Relaxed structures from a DFT study of these cases:
- a 2-atom Ru cluster on monolayer 1T-SnS2
- a single Ru adatom on monolayer 1T-SnS2
- a 3-atom Ru cluster on monolayer 1T-SnS2
- a 4-atom Ru cluster on monolayer 1T-SnS2
- a 5-atom Ru cluster on monolayer 1T-SnS2
- a 6-atom Ru cluster on monolayer 1T-SnS2

They can include metastable forms and reference structures, such as a clean host or a free molecule. Learned potentials proposed many of the starting structures, and made any amorphous part.

A slab (RuS32Sn16), relaxed in r2SCAN+rVV10:
49
Lattice="14.6212 0 0 7.3106 12.6623 0 0 0 21.4" pbc="T T F"
S 3.826 2.013 1.772
S 14.484 2.018 1.806
S 16.461 5.442 1.808
S 5.519 5.282 1.976
S 7.334 8.428 1.972
S 18.266 8.474 1.965
S 9.151 11.571 1.974
S 16.42 11.624 2.028
S 20.07 11.599 1.963
S 7.317 2.119 2.061
S 10.966 2.132 2.06
S 9.164 5.268 2.05
S 12.788 5.279 2.067
S 10.987 8.424 2.051
S 14.603 8.43 2.062
S 12.788 11.598 2.062
Sn 1.854 3.15 2.62
Sn 3.696 6.389 3.41
Sn 5.492 9.491 3.428
Sn 7.281 12.597 3.406
Sn 7.292 0.011 3.519
Sn 10.948 0.003 3.487
Sn 5.48 3.199 3.493
Sn 9.14 3.175 3.538
Sn 12.805 3.162 3.539
Sn 7.327 6.341 3.474
Sn 10.975 6.326 3.541
Sn 14.629 6.322 3.541
Sn 9.139 9.478 3.474
Sn 12.787 9.49 3.54
Sn 16.437 9.511 3.487
Sn 10.935 12.648 3.492
S 12.808 1.007 4.928
S 5.509 7.432 4.907
S 16.498 7.398 4.93
S 7.285 10.508 4.905
S 18.283 10.548 4.923
S 5.426 1.088 4.968
S 9.126 1.05 4.982
S 7.3 4.242 4.975
S 10.96 4.225 5.014
S 9.135 7.388 4.966
S 12.788 7.389 5.016
S 10.943 10.551 4.976
S 14.619 10.565 4.983
S 1.635 0.85 5.079
Ru 2.001 3.065 5.08
S 14.699 4.173 5.066
S 3.742 4.489 5.081

A slab (RuS32Sn16), relaxed in PBEsol:
49
Lattice="14.5828 0 0 7.2914 12.629 0 0 0 21.3437" pbc="T T F"
S 3.818 2.006 1.751
S 14.436 2.011 1.783
S 16.414 5.436 1.784
S 18.219 8.454 1.942
S 20.017 11.567 1.941
S 7.3 2.112 2.042
S 10.938 2.128 2.043
S 5.509 5.266 1.957
S 9.142 5.254 2.04
S 12.747 5.269 2.05
S 7.314 8.407 1.961
S 10.958 8.4 2.04
S 14.563 8.406 2.044
S 9.131 11.539 1.956
S 12.758 11.565 2.042
S 16.377 11.593 2.007
Sn 1.844 3.145 2.6
Sn 3.687 6.372 3.389
Sn 5.478 9.466 3.422
Sn 7.262 12.564 3.388
Sn 7.276 0.008 3.507
Sn 10.921 0.002 3.475
Sn 5.466 3.184 3.48
Sn 9.115 3.166 3.533
Sn 12.768 3.154 3.53
Sn 7.307 6.322 3.47
Sn 10.946 6.31 3.54
Sn 14.59 6.309 3.531
Sn 9.116 9.455 3.471
Sn 12.753 9.466 3.533
Sn 16.396 9.485 3.475
Sn 10.912 12.618 3.48
S 12.78 0.999 4.928
S 5.488 7.406 4.908
S 16.462 7.376 4.929
S 7.267 10.488 4.908
S 18.236 10.52 4.922
S 9.105 1.045 4.979
S 5.422 1.079 4.966
S 7.273 4.227 4.979
S 10.929 4.213 5.02
S 9.11 7.369 4.97
S 12.754 7.373 5.021
S 10.914 10.532 4.98
S 14.584 10.535 4.98
S 1.628 0.87 5.08
Ru 1.99 3.061 5.064
S 14.669 4.159 5.07
S 3.709 4.469 5.08

A slab (RuS32Sn16), relaxed in rev-vdW-DF2:
49
Lattice="14.7316 0 0 7.3658 12.7579 0 0 0 21.5616" pbc="T T F"
S 3.852 2.029 1.763
S 14.59 2.032 1.806
S 16.584 5.486 1.806
S 5.563 5.323 1.983
S 7.389 8.494 1.987
S 18.408 8.537 1.968
S 9.219 11.657 1.982
S 16.549 11.71 2.027
S 20.226 11.683 1.967
S 7.378 2.13 2.062
S 11.046 2.148 2.067
S 9.233 5.308 2.066
S 12.874 5.325 2.072
S 11.068 8.488 2.065
S 14.712 8.496 2.067
S 12.892 11.682 2.062
Sn 1.864 3.176 2.619
Sn 3.725 6.438 3.431
Sn 7.335 12.692 3.431
Sn 7.355 0.006 3.539
Sn 11.033 0 3.509
Sn 5.527 3.213 3.51
Sn 7.382 6.388 3.507
Sn 5.535 9.562 3.46
Sn 9.209 9.551 3.508
Sn 16.564 9.582 3.509
Sn 11.029 12.743 3.509
Sn 9.207 3.198 3.567
Sn 12.893 3.186 3.565
Sn 11.057 6.375 3.577
Sn 14.736 6.378 3.565
Sn 12.883 9.564 3.567
S 12.904 1.008 4.976
S 5.483 1.087 5.009
S 9.199 1.056 5.023
S 7.348 4.27 5.025
S 9.203 7.444 5.02
S 5.548 7.483 4.959
S 16.627 7.458 4.976
S 7.341 10.591 4.959
S 11.027 10.639 5.026
S 14.733 10.642 5.025
S 18.421 10.628 4.968
S 1.648 0.888 5.134
Ru 2.002 3.097 5.108
S 14.817 4.202 5.131
S 11.034 4.258 5.067
S 3.74 4.508 5.134
S 12.88 7.452 5.069

A slab (Ru2S32Sn16), relaxed in r2SCAN+rVV10:
50
Lattice="14.6212 0 0 7.3106 12.6623 0 0 0 21.4" pbc="T T F"
S 7.451 2.191 1.595
S 3.48 2.083 1.794
S 12.682 11.469 1.793
S 5.47 5.431 1.878
S 16.577 11.518 1.878
S 14.626 2.139 2.045
S 11.013 2.153 2.027
S 9.198 5.295 2.027
S 7.312 8.431 2.044
S 10.993 8.432 2.045
S 9.086 11.576 1.991
S 20.096 11.614 2.044
S 12.83 5.296 2.064
S 16.442 5.29 2.075
S 14.63 8.429 2.075
S 18.264 8.434 2.088
Sn 5.463 3.151 2.71
Sn 14.598 12.652 2.71
Sn 10.894 12.621 3.38
Sn 10.977 0.028 3.505
Sn 14.599 0.019 3.501
Sn 9.239 3.223 3.504
Sn 12.829 3.189 3.529
Sn 16.442 3.184 3.546
Sn 7.341 6.326 3.505
Sn 11.004 6.35 3.528
Sn 5.483 9.497 3.523
Sn 9.143 9.468 3.501
Sn 12.806 9.482 3.546
Sn 14.627 6.335 3.56
Sn 18.26 6.335 3.562
Sn 16.444 9.48 3.563
S 1.794 1.051 4.938
S 10.946 10.525 4.938
S 9.197 1.116 5.005
S 12.809 1.07 4.981
S 7.393 4.242 5.006
S 14.623 4.225 5.015
S 11.037 4.262 5.002
S 5.499 7.371 4.973
S 9.16 7.392 4.981
S 12.798 7.386 5.015
S 16.437 7.379 5.041
S 7.311 10.553 4.959
S 18.271 10.574 4.973
S 3.6 4.288 5.107
S 14.652 10.471 5.107
Ru 7.182 0.094 5.181
S 5.159 0.868 5.193
Ru 5.5 3.007 5.181

A slab (Ru2S32Sn16), relaxed in r2SCAN+rVV10:
50
Lattice="14.6212 0 0 7.3106 12.6623 0 0 0 21.4" pbc="T T F"
S 16.642 11.335 0.777
S 10.914 2.233 1.843
S 18.471 8.295 1.846
S 14.519 8.361 1.897
S 20.199 11.563 1.89
S 14.661 2.098 1.998
S 7.292 2.231 2.033
S 9.197 5.212 2.027
S 12.771 5.226 2.012
S 16.476 5.248 2.014
S 12.743 11.567 2.032
S 3.687 2.118 2.068
S 10.975 8.46 2.123
S 9.13 11.596 2.11
S 5.469 5.356 2.172
S 7.277 8.428 2.19
Sn 17.983 12.544 2.457
Sn 16.535 9.631 2.556
Sn 7.162 0.137 3.317
Sn 7.47 6.251 3.421
Sn 14.581 6.256 3.444
Sn 12.81 3.062 3.508
Sn 1.824 3.156 3.507
Sn 11.003 6.319 3.525
Sn 3.631 0.014 3.558
Sn 14.593 0.045 3.565
Sn 9.18 3.1 3.616
Sn 5.449 3.214 3.59
Sn 18.18 6.37 3.582
Sn 9.165 9.516 3.616
Sn 12.871 9.48 3.581
Sn 20.054 9.601 3.565
Ru 16.499 11.72 4.449
S 12.776 1.027 4.882
S 14.594 4.173 4.941
S 1.856 1.07 5.007
S 5.514 1.06 4.978
S 3.643 4.207 5.018
S 11.017 4.239 4.966
S 7.29 4.312 5.02
S 9.115 7.36 5.016
S 12.801 7.353 4.985
S 7.34 10.572 5.023
S 11.045 10.571 5.044
S 16.253 7.032 5.129
Ru 16.943 9.22 5.115
S 9.395 1.223 5.215
S 14.92 10.222 5.23
S 18.503 10.909 5.222
S 4.698 7.879 5.252

A slab (Ru2S32Sn16), relaxed in r2SCAN+rVV10:
50
Lattice="14.6212 0 0 7.3106 12.6623 0 0 0 21.4" pbc="T T F"
S 14.491 8.355 1.837
S 18.429 8.354 1.817
S 16.458 11.764 1.837
S 3.653 2.106 2.01
S 14.62 2.111 2.032
S 7.313 2.15 2.013
S 16.44 5.232 2.002
S 5.499 5.263 2.01
S 9.153 5.269 2.048
S 7.329 8.435 2.011
S 10.933 8.421 2.013
S 9.139 11.612 2.011
S 12.782 11.615 2.01
S 20.137 11.636 2.004
S 10.976 2.114 2.058
S 12.795 5.265 2.058
Sn 16.468 9.486 2.748
Sn 7.291 0.077 3.444
Sn 12.717 9.476 3.444
Sn 0.009 0.007 3.493
Sn 3.643 0.007 3.482
Sn 1.827 3.154 3.492
Sn 5.463 3.172 3.493
Sn 9.15 3.166 3.526
Sn 12.808 3.157 3.53
Sn 3.664 6.297 3.452
Sn 7.317 6.328 3.497
Sn 10.972 6.321 3.526
Sn 14.637 6.311 3.501
Sn 5.516 9.506 3.455
Sn 9.122 9.511 3.494
Sn 18.301 12.658 3.504
S 5.475 7.39 4.918
S 9.127 1.034 4.962
S 1.83 1.054 4.96
S 5.456 1.086 4.952
S 12.816 1.058 4.984
S 3.655 4.197 4.956
S 7.305 4.22 4.965
S 10.969 4.219 4.996
S 14.63 4.2 4.983
S 16.509 7.296 4.997
S 9.136 7.391 4.965
S 12.808 7.406 4.962
S 18.381 10.545 4.997
S 7.331 10.564 4.958
S 10.926 10.561 4.952
S 14.398 10.68 5.014
Ru 16.354 9.549 5.334
Ru 15.055 10.293 7.015

A slab (Ru2S32Sn16, net moment 2 μB), relaxed in r2SCAN+rVV10:
50
Lattice="14.6212 0 0 7.3106 12.6623 0 0 0 21.4" pbc="T T F"
S 9.293 11.498 1.437
S 19.764 11.567 1.512
S 14.644 2.254 1.763
S 3.662 2.223 1.942
S 12.838 11.57 1.929
S 7.28 2.159 2.02
S 10.911 2.165 1.965
S 14.652 8.41 2.045
S 16.351 11.592 1.978
S 9.112 5.322 2.084
S 12.806 5.264 2.068
S 16.488 5.346 2.076
S 5.495 5.36 2.131
S 10.982 8.445 2.067
S 7.263 8.493 2.101
S 18.375 8.532 2.193
Sn 7.236 12.502 2.282
Sn 3.636 0.006 3.158
Sn 18.217 12.655 3.332
Sn 12.8 3.071 3.438
Sn 16.469 3.218 3.427
Sn 9.087 9.578 3.402
Sn 7.277 0.029 3.473
Sn 5.5 3.21 3.528
Sn 9.123 3.192 3.504
Sn 10.973 6.308 3.546
Sn 14.628 6.306 3.542
Sn 12.844 9.456 3.468
Sn 16.443 9.51 3.526
Sn 7.324 6.405 3.617
Sn 18.326 6.429 3.622
Sn 20.182 9.763 3.727
S 12.878 0.773 4.778
Ru 7.272 11.835 4.759
S 1.746 0.697 4.85
S 5.391 1.043 4.864
S 9.127 1.064 4.904
S 14.626 4.099 4.935
S 10.858 10.681 4.91
S 11.014 4.14 4.967
S 3.646 4.208 4.989
S 7.316 4.238 5.015
S 9.207 7.416 4.992
S 12.819 7.365 5
S 16.418 7.391 5.03
S 14.563 10.575 4.958
S 18.103 10.667 4.995
S 5.53 7.492 5.096
S 7.763 10.214 6.185
Ru 9.414 11.675 6.334

A slab (Ru2S32Sn16, net moment 4 μB), relaxed in r2SCAN+rVV10:
50
Lattice="14.6212 0 0 7.3106 12.6623 0 0 0 21.4" pbc="T T F"
S 11.018 8.306 1.666
S 9.051 11.721 1.663
S 12.93 11.688 1.789
S 7.161 8.351 1.854
S 3.621 2.247 2.031
S 7.328 2.158 2.035
S 9.116 5.261 2.023
S 14.722 8.345 2.034
S 16.499 11.599 2.035
S 20.079 11.598 2.019
S 11.004 2.132 2.082
S 14.645 2.181 2.122
S 5.418 5.26 2.108
S 12.866 5.262 2.123
S 18.23 8.393 2.109
S 16.419 5.261 2.218
Sn 9.131 9.492 2.845
Sn 3.7 0.038 3.174
Sn 12.848 9.517 3.181
Sn 7.339 0.017 3.442
Sn 10.958 6.352 3.381
Sn 7.324 12.645 3.376
Sn 10.98 0.003 3.532
Sn 9.147 3.176 3.533
Sn 7.255 6.311 3.503
Sn 20.061 9.458 3.503
Sn 5.505 3.155 3.561
Sn 12.781 3.159 3.616
Sn 18.245 6.314 3.642
Sn 16.451 9.522 3.563
Sn 1.823 3.153 3.68
Sn 14.605 6.337 3.683
S 10.862 10.497 4.566
S 9.202 7.597 4.801
S 7.533 10.502 4.797
S 5.489 1.013 4.888
S 14.591 10.582 4.892
S 1.867 0.777 4.975
S 12.837 1.005 4.987
S 9.138 1.055 4.97
S 7.315 4.223 5.015
S 10.944 4.284 4.989
S 5.465 7.372 5.04
S 12.578 7.551 4.98
S 18.279 10.558 5.016
S 3.678 4.181 5.097
S 14.587 4.201 5.135
S 16.426 7.426 5.098
Ru 10.544 8.903 6.162
Ru 9.325 11.035 6.153

A slab (Ru2S32Sn16, net moment 4 μB), relaxed in r2SCAN+rVV10:
50
Lattice="14.6212 0 0 7.3106 12.6623 0 0 0 21.4" pbc="T T F"
S 16.395 5.14 1.67
S 18.36 8.551 1.663
S 14.487 8.521 1.796
S 5.632 5.187 1.855
S 3.676 2.098 2.026
S 12.694 5.181 2.034
S 7.338 8.433 2.016
S 10.918 8.435 2.035
S 12.776 11.654 2.037
S 16.483 11.742 2.032
S 7.374 2.096 2.109
S 14.548 2.095 2.119
S 9.184 5.229 2.106
S 9.102 11.63 2.08
S 20.079 11.677 2.118
S 10.995 2.095 2.214
Sn 3.661 6.326 2.847
Sn 14.566 6.351 3.189
Sn 16.406 9.534 3.179
Sn 16.453 3.186 3.382
Sn 12.766 9.513 3.445
Sn 20.092 9.478 3.371
Sn 3.646 0.011 3.534
Sn 5.538 3.149 3.508
Sn 7.355 6.294 3.501
Sn 9.125 9.5 3.53
Sn 9.17 3.149 3.64
Sn 10.964 6.356 3.561
Sn 7.323 12.655 3.611
Sn 14.6 12.652 3.562
Sn 12.81 3.171 3.679
Sn 18.281 12.651 3.675
S 16.555 7.329 4.574
S 3.59 4.439 4.804
S 5.267 7.342 4.794
S 12.823 7.414 4.894
S 14.615 10.511 4.891
S 1.849 1.118 4.987
S 5.478 1.056 5.017
S 7.332 4.209 5.041
S 14.823 4.374 4.978
S 9.136 7.392 5.014
S 18.24 10.271 4.975
S 7.267 10.503 4.983
S 10.966 10.552 4.971
S 9.117 1.015 5.096
S 12.827 1.035 5.131
S 10.99 4.26 5.095
Ru 16.884 5.746 6.173
Ru 18.101 7.879 6.155

A slab (Ru2S32Sn16, net moment 4 μB), relaxed in r2SCAN+rVV10:
50
Lattice="14.6212 0 0 7.3106 12.6623 0 0 0 21.4" pbc="T T F"
S 11.058 2.222 1.668
S 16.393 11.476 1.661
S 7.174 2.188 1.791
S 20.26 11.526 1.855
S 3.607 2.104 2.034
S 14.646 2.099 2.021
S 5.465 5.324 2.037
S 9.171 5.411 2.036
S 18.298 8.424 2.02
S 12.694 11.509 2.028
S 12.768 5.344 2.123
S 16.412 5.299 2.082
S 7.374 8.426 2.112
S 14.546 8.426 2.119
S 9.185 11.558 2.105
S 10.993 8.423 2.217
Sn 18.284 12.656 2.846
Sn 7.256 0.019 3.173
Sn 9.094 3.203 3.185
Sn 12.779 3.146 3.381
Sn 5.455 3.182 3.444
Sn 16.455 9.516 3.372
Sn 16.435 3.169 3.532
Sn 18.267 6.343 3.534
Sn 5.537 9.48 3.508
Sn 7.358 12.624 3.5
Sn 3.654 0.025 3.558
Sn 7.287 6.321 3.566
Sn 14.632 6.323 3.614
Sn 9.169 9.479 3.642
Sn 10.969 6.313 3.682
Sn 12.805 9.499 3.677
S 9.239 0.99 4.568
S 12.584 1.001 4.803
S 18.201 10.77 4.796
S 5.517 1.08 4.887
S 7.3 4.181 4.894
S 1.824 1.058 5.013
S 10.931 3.955 4.98
S 3.655 4.221 4.971
S 14.577 4.169 4.987
S 5.476 7.386 5.019
S 16.468 7.45 4.986
S 7.334 10.548 5.04
S 14.843 10.727 4.973
S 9.116 7.347 5.099
S 12.826 7.366 5.133
S 10.989 10.592 5.095
Ru 16.843 12.048 6.15
Ru 10.78 1.506 6.166

A slab (Ru2S32Sn16), relaxed in PBEsol:
50
Lattice="14.5828 0 0 7.2914 12.629 0 0 0 21.3437" pbc="T T F"
S 11.003 8.435 1.651
S 9.161 11.626 1.653
S 12.81 11.606 1.836
S 9.04 5.237 1.939
S 7.202 8.368 1.857
S 19.993 11.526 1.94
S 7.268 2.119 2.015
S 10.938 2.105 2.007
S 14.599 2.193 2.013
S 3.644 2.268 1.956
S 12.845 5.232 2.011
S 14.724 8.336 1.954
S 16.407 11.549 2.015
S 5.412 5.271 2.086
S 18.207 8.366 2.084
S 16.387 5.251 2.209
Sn 9.099 9.463 2.999
Sn 3.651 0.102 3.101
Sn 12.852 9.426 3.099
Sn 14.551 0.007 3.24
Sn 10.928 6.284 3.236
Sn 7.317 0.015 3.463
Sn 10.944 0.003 3.486
Sn 12.745 3.148 3.524
Sn 5.475 3.163 3.543
Sn 9.12 3.162 3.486
Sn 7.23 6.305 3.502
Sn 20.012 9.423 3.5
Sn 16.414 9.475 3.541
Sn 18.221 6.31 3.644
Sn 16.395 3.172 3.685
Sn 14.589 6.298 3.684
S 1.891 0.64 4.94
S 5.396 0.953 4.86
S 12.787 1.027 4.922
S 10.929 4.247 4.921
S 9.345 7.549 4.871
S 12.437 7.632 4.937
S 14.46 10.511 4.859
S 7.565 10.632 4.872
S 9.1 1.044 4.96
S 7.304 4.175 5.002
S 18.205 10.553 5.001
S 3.725 4.217 5.108
S 14.499 4.163 5.129
S 5.452 7.357 5.08
S 16.451 7.432 5.107
S 10.833 10.463 5.403
Ru 10.814 8.48 6.177
Ru 9.106 11.438 6.179

A slab (Ru2S32Sn16), relaxed in rev-vdW-DF2:
50
Lattice="14.7316 0 0 7.3658 12.7579 0 0 0 21.5616" pbc="T T F"
S 11.105 8.509 1.733
S 9.238 11.74 1.732
S 3.713 2.28 1.939
S 7.324 8.476 1.884
S 14.884 8.452 1.941
S 12.923 11.715 1.886
S 7.354 2.139 2.038
S 11.05 2.127 2.041
S 14.715 2.196 2.035
S 5.442 5.312 2.033
S 9.156 5.306 1.963
S 12.941 5.268 2.036
S 18.376 8.44 2.042
S 16.579 11.679 2.04
S 20.218 11.658 1.964
S 16.552 5.304 2.226
Sn 3.681 0.137 3.135
Sn 13.01 9.498 3.133
Sn 9.224 9.577 3.148
Sn 14.701 0.026 3.317
Sn 11.057 6.341 3.321
Sn 7.276 6.341 3.407
Sn 20.185 9.515 3.424
Sn 7.386 0.012 3.504
Sn 11.05 0.013 3.534
Sn 5.525 3.194 3.546
Sn 9.219 3.184 3.533
Sn 16.58 9.568 3.55
Sn 12.883 3.186 3.572
Sn 18.405 6.374 3.642
Sn 16.559 3.213 3.736
Sn 14.746 6.355 3.734
S 5.457 0.981 4.91
S 14.625 10.615 4.909
S 9.176 1.046 5.023
S 12.895 1.046 4.99
S 7.374 4.266 5.001
S 11.036 4.266 4.99
S 5.577 7.46 5.029
S 9.432 7.555 4.998
S 18.421 10.637 5.009
S 7.573 10.768 4.993
S 1.912 0.656 5.052
S 3.82 4.309 5.142
S 16.688 7.531 5.143
S 12.578 7.707 5.05
S 14.637 4.201 5.205
S 10.81 10.497 5.41
Ru 10.918 8.528 6.28
Ru 9.155 11.568 6.283

A slab (Ru2S32Sn16), relaxed in PBEsol:
50
Lattice="14.5828 0 0 7.2914 12.629 0 0 0 21.3437" pbc="T T F"
S 14.446 8.329 1.821
S 18.384 8.33 1.794
S 16.416 11.74 1.821
S 3.642 2.099 1.997
S 7.296 2.147 1.992
S 10.949 2.108 2.042
S 14.581 2.105 2.02
S 5.487 5.248 1.984
S 12.763 5.25 2.042
S 16.395 5.215 1.986
S 9.132 5.252 2.027
S 7.313 8.411 1.984
S 10.902 8.394 1.992
S 9.117 11.583 1.997
S 12.752 11.581 2.003
S 20.087 11.609 1.986
Sn 16.423 9.461 2.739
Sn 7.276 0.085 3.435
Sn 3.659 6.279 3.431
Sn 12.679 9.442 3.435
Sn 5.506 9.477 3.432
Sn 0.01 0.007 3.489
Sn 3.634 0.006 3.481
Sn 1.822 3.145 3.489
Sn 12.775 3.148 3.525
Sn 5.448 3.165 3.482
Sn 9.127 3.158 3.517
Sn 7.3 6.31 3.481
Sn 10.943 6.303 3.517
Sn 14.597 6.295 3.492
Sn 9.098 9.485 3.482
Sn 18.253 12.626 3.492
S 5.461 7.371 4.906
S 9.104 1.032 4.964
S 1.825 1.051 4.967
S 5.443 1.085 4.953
S 12.781 1.052 4.988
S 3.645 4.192 4.955
S 7.285 4.211 4.959
S 10.94 4.208 4.997
S 14.594 4.192 4.988
S 16.471 7.297 4.992
S 9.11 7.371 4.96
S 12.773 7.386 4.964
S 7.306 10.534 4.956
S 10.897 10.53 4.953
S 18.321 10.502 4.993
S 14.35 10.659 5.027
Ru 16.308 9.527 5.331
Ru 15.023 10.268 7.013

A slab (Ru2S32Sn16), relaxed in rev-vdW-DF2:
50
Lattice="14.7316 0 0 7.3658 12.7579 0 0 0 21.5616" pbc="T T F"
S 14.594 8.413 1.835
S 18.573 8.414 1.813
S 16.584 11.86 1.836
S 3.679 2.121 2.023
S 14.731 2.126 2.046
S 7.369 2.174 2.015
S 5.542 5.302 2.012
S 16.564 5.266 2.01
S 7.387 8.498 2.012
S 11.009 8.479 2.015
S 9.21 11.701 2.023
S 12.881 11.7 2.022
S 20.295 11.728 2.01
S 11.061 2.132 2.068
S 9.223 5.307 2.053
S 12.892 5.302 2.068
Sn 16.59 9.558 2.757
Sn 0.01 0.007 3.526
Sn 3.672 0.006 3.515
Sn 7.352 0.091 3.46
Sn 1.841 3.177 3.526
Sn 5.503 3.197 3.52
Sn 3.696 6.344 3.468
Sn 7.373 6.375 3.521
Sn 14.746 6.357 3.527
Sn 12.805 9.535 3.46
Sn 5.561 9.575 3.469
Sn 9.19 9.583 3.52
Sn 18.441 12.756 3.527
Sn 9.22 3.192 3.553
Sn 12.906 3.18 3.563
Sn 11.053 6.366 3.553
S 9.195 1.047 5.01
S 1.846 1.061 5.013
S 5.502 1.093 4.997
S 12.912 1.064 5.036
S 3.682 4.232 5.004
S 14.742 4.233 5.036
S 7.36 4.254 5.008
S 11.051 4.251 5.045
S 5.517 7.446 4.957
S 9.203 7.447 5.009
S 16.639 7.367 5.047
S 12.898 7.461 5.01
S 7.383 10.642 5.005
S 11.012 10.636 4.997
S 18.512 10.612 5.047
S 14.499 10.766 5.076
Ru 16.478 9.623 5.378
Ru 15.195 10.362 7.08

A slab (Ru3S32Sn16, net moment 4 μB), relaxed in r2SCAN+rVV10:
51
Lattice="14.6212 0 0 7.3106 12.6623 0 0 0 21.4" pbc="T T F"
S 12.969 11.632 1.639
S 8.98 11.726 1.608
S 11.015 8.298 1.688
S 3.645 2.244 1.934
S 7.086 8.352 1.904
S 14.8 8.371 1.941
S 7.329 2.175 2.019
S 16.519 11.574 2.045
S 10.971 2.107 2.104
S 14.618 2.101 2.126
S 9.13 5.242 2.077
S 12.799 5.244 2.076
S 5.489 5.315 2.14
S 16.474 5.28 2.122
S 18.287 8.439 2.144
S 20.056 11.609 2.111
Sn 9.086 9.507 2.634
Sn 11.009 12.637 2.951
Sn 12.891 9.451 3.053
Sn 7.339 0.022 3.329
Sn 5.492 3.215 3.542
Sn 10.952 6.326 3.516
Sn 10.959 0.023 3.595
Sn 1.837 3.18 3.566
Sn 9.143 3.172 3.566
Sn 12.783 3.164 3.591
Sn 7.343 6.34 3.621
Sn 14.613 6.302 3.551
Sn 18.279 6.34 3.631
Sn 16.478 9.504 3.579
Sn 20.076 9.507 3.626
Sn 21.889 12.633 3.554
S 11.239 10.543 4.622
S 5.409 0.871 4.823
S 12.795 7.484 4.842
S 1.943 0.848 4.945
S 14.451 10.651 4.893
S 9.079 1.045 4.978
S 10.961 4.234 5.034
S 16.402 7.404 5.044
S 9.188 7.484 5.034
S 12.787 1.078 5.058
S 3.648 4.214 5.066
S 7.322 4.185 5.061
S 14.62 4.223 5.051
S 5.475 7.398 5.079
Ru 9.271 9.774 5.125
S 18.203 10.583 5.077
S 7.123 10.62 5.176
Ru 12.411 11.619 6.097
Ru 10.044 11.908 6.475

A slab (Ru3S32Sn16, net moment 2 μB), relaxed in r2SCAN+rVV10:
51
Lattice="14.6212 0 0 7.3106 12.6623 0 0 0 21.4" pbc="T T F"
S 10.886 2.157 1.704
S 14.731 2.244 1.709
S 20.043 11.444 1.71
S 12.774 5.429 1.941
S 9.318 11.502 1.94
S 16.305 11.548 1.94
S 7.249 2.078 2.033
S 9.134 5.345 2.034
S 3.697 2.112 2.098
S 5.502 5.266 2.087
S 16.475 5.284 2.052
S 7.331 8.405 2.099
S 18.283 8.415 2.052
S 10.955 8.462 2.147
S 14.599 8.454 2.092
S 12.769 11.604 2.145
Sn 7.324 12.654 2.746
Sn 12.802 3.236 3.08
Sn 18.219 12.62 3.08
Sn 9.124 3.174 3.32
Sn 1.855 3.178 3.519
Sn 3.669 6.323 3.545
Sn 14.639 6.329 3.521
Sn 5.487 9.468 3.519
Sn 16.459 9.481 3.52
Sn 3.657 0.018 3.619
Sn 5.493 3.176 3.575
Sn 7.307 6.318 3.576
Sn 10.949 6.368 3.586
Sn 9.123 9.487 3.62
Sn 12.794 9.496 3.618
Sn 14.58 12.658 3.581
S 12.552 1.193 4.628
S 14.543 4.158 4.846
S 18.29 10.651 4.845
S 9.34 1.107 4.879
S 11.024 4.016 4.881
S 3.66 4.234 5.024
S 7.365 4.189 4.978
S 5.474 7.377 5.024
S 12.828 7.364 5.043
S 16.449 7.386 5.002
S 14.658 10.537 5.04
S 1.846 1.1 5.071
S 5.512 1.089 5.075
S 9.12 7.347 5.078
S 7.279 10.519 5.071
S 10.957 10.557 5.072
Ru 14.382 0.143 5.337
Ru 11.204 1.971 6.138
Ru 13.042 0.909 7.112

A slab (Ru3S32Sn16), relaxed in r2SCAN+rVV10:
51
Lattice="14.6212 0 0 7.3106 12.6623 0 0 0 21.4" pbc="T T F"
S 16.447 5.275 1.067
S 3.788 1.988 1.845
S 5.655 5.216 1.838
S 14.581 8.618 1.844
S 18.311 8.62 1.837
S 14.482 1.994 1.852
S 12.623 5.213 1.851
S 7.324 2.104 1.996
S 10.958 2.106 2.002
S 16.449 11.623 1.995
S 9.141 5.348 2.11
S 12.73 11.57 2.112
S 20.168 11.574 2.11
S 7.324 8.449 2.188
S 10.955 8.448 2.194
S 9.139 11.595 2.194
Sn 16.449 3.224 2.606
Sn 14.671 6.302 2.605
Sn 18.229 6.304 2.597
Sn 5.529 3.138 3.46
Sn 12.748 3.139 3.475
Sn 9.138 3.185 3.48
Sn 16.448 9.55 3.458
Sn 14.605 12.653 3.477
Sn 18.294 12.653 3.479
Sn 0.018 0.016 3.639
Sn 3.638 0.017 3.64
Sn 7.288 6.339 3.631
Sn 10.989 6.339 3.638
Sn 5.478 9.473 3.63
Sn 12.799 9.473 3.639
Sn 9.138 9.497 3.702
S 9.138 1.055 4.923
S 5.532 1.035 4.974
S 12.747 1.03 4.979
S 1.828 1.22 5.032
Ru 16.448 3.777 5.01
S 7.35 4.194 4.971
S 10.921 4.194 4.979
Ru 15.15 6.024 5.009
Ru 17.745 6.024 5
S 5.34 7.304 5.019
S 12.937 7.304 5.031
S 14.629 10.604 4.973
S 18.272 10.6 4.97
S 9.136 7.373 5.114
S 7.297 10.556 5.114
S 10.978 10.559 5.118
S 4.073 3.979 5.322
S 14.203 3.979 5.339
S 16.449 7.868 5.32
